Computed properties of MnIrPt6 (I4/mmm)

MnIrPt6 was modelled from MnRhPt6 (Fm-3m; itself a constructed crystal) by replacing Rh by Ir.

Method
PBEsol: plane-wave DFT (our DFT code), gave the structure
HSE06: hybrid DFT (our DFT code), at the PBEsol geometry
SevenNet-l3i5: machine-learned potential, relaxed for itself
r2SCAN: meta-GGA DFT (VASP), at the PBEsol geometry

Computing times, on virtual CPUs of a shared AMD EPYC server
Method | k-points | One run
PBEsol (our DFT code) | 5×5×4 | 2.5 min on 1 CPU
v2-sregTM (VASP) | 5×5×4 | not given
r2SCAN (VASP) | 5×5×4 | not given
HSE06 (our DFT code) | 5×5×4 | 2.4 min on 16 CPUs
HSEsol (our DFT code) | 5×5×4 | 2.9 min on 16 CPUs
SevenNet-l3i5 | n/a | 1 s on 1 CPU
PBEsol+DMFT (w2dynamics) | 10×10×10 | not given
One run is the wall time to compute the 16-atom cell from scratch, at fixed geometry with those k-points, plus any analysis of its bands, orbitals and charges, which differs between methods. DMFT's k-points and times are for primitive cells, which can have fewer atoms, and one run covers its bands and all the iterations of its loop.

The relaxed crystal lies within 0.1 Å of the higher symmetry Fm-3m. In a test of crystals so near a higher symmetry, about one in twenty had stopped over 1 meV per atom short of its minimum. The formation energy's elemental references include antiferromagnetic fcc Mn. HSE06 tends to make a metal's bands too wide and its moments too large, so a GGA is often nearer to measurement. The density of states is a broadened average over interpolated bands, and can be 20% or more from the value at the Fermi level itself. Bulk MnIrPt6 was computed with one antiparallel order, which can lower its symmetry. At its relaxed geometry under PBEsol, the parallel order ends about 100 meV per magnetic atom higher, and no other order was tried.

Structure
The crystal is tetragonal (I4/mmm). Its 16-atom cell in fractional coordinates:
a, b, c = 5.505, 5.505, 7.758 Å; α, β, γ = 90°, 90°, 90°
Mn 0 0 0
Mn 0.5 0.5 0.5
Ir 0 0 0.5
Ir 0.5 0.5 0
Pt 0.5 0 0
Pt 0.75 0.75 0.25
Pt 0.5 0 0.5
Pt 0.25 0.25 0.25
Pt 0.75 0.25 0.25
Pt 0.25 0.75 0.25
Pt 0 0.5 0.5
Pt 0.25 0.25 0.75
Pt 0 0.5 0
Pt 0.75 0.75 0.75
Pt 0.25 0.75 0.75
Pt 0.75 0.25 0.75

Properties
Property | Method and value
Formation energy (eV/atom) | PBEsol gives −0.135, SevenNet-l3i5 gives −0.165
Volume per atom (Å³) | PBEsol gives 14.69, SevenNet-l3i5 gives 15.28
Bulk modulus (GPa) | SevenNet-l3i5 gives 270
Density of states within 0.4 eV of E_F (states/eV per atom) | PBEsol gives 1.05, HSE06 gives 0.77, r2SCAN gives 0.96

It has no band gap in PBEsol, and the states at the Fermi level are mainly Pt d. It has none in HSE06 or HSEsol either. Dynamical mean-field theory (PBEsol+DMFT in w2dynamics; U = 6 eV and J = 0.76 eV on Mn d) describes the paramagnet at 600 K. Such results depend on U and J. The paramagnet is a metal whose carriers scatter off the localised d electrons of Mn, so no mass enhancement is given. It has unscreened d moments of up to 4.2 μB.

Stability
At 0 K, SevenNet-l3i5 finds no imaginary vibration in a supercell of 64 atoms.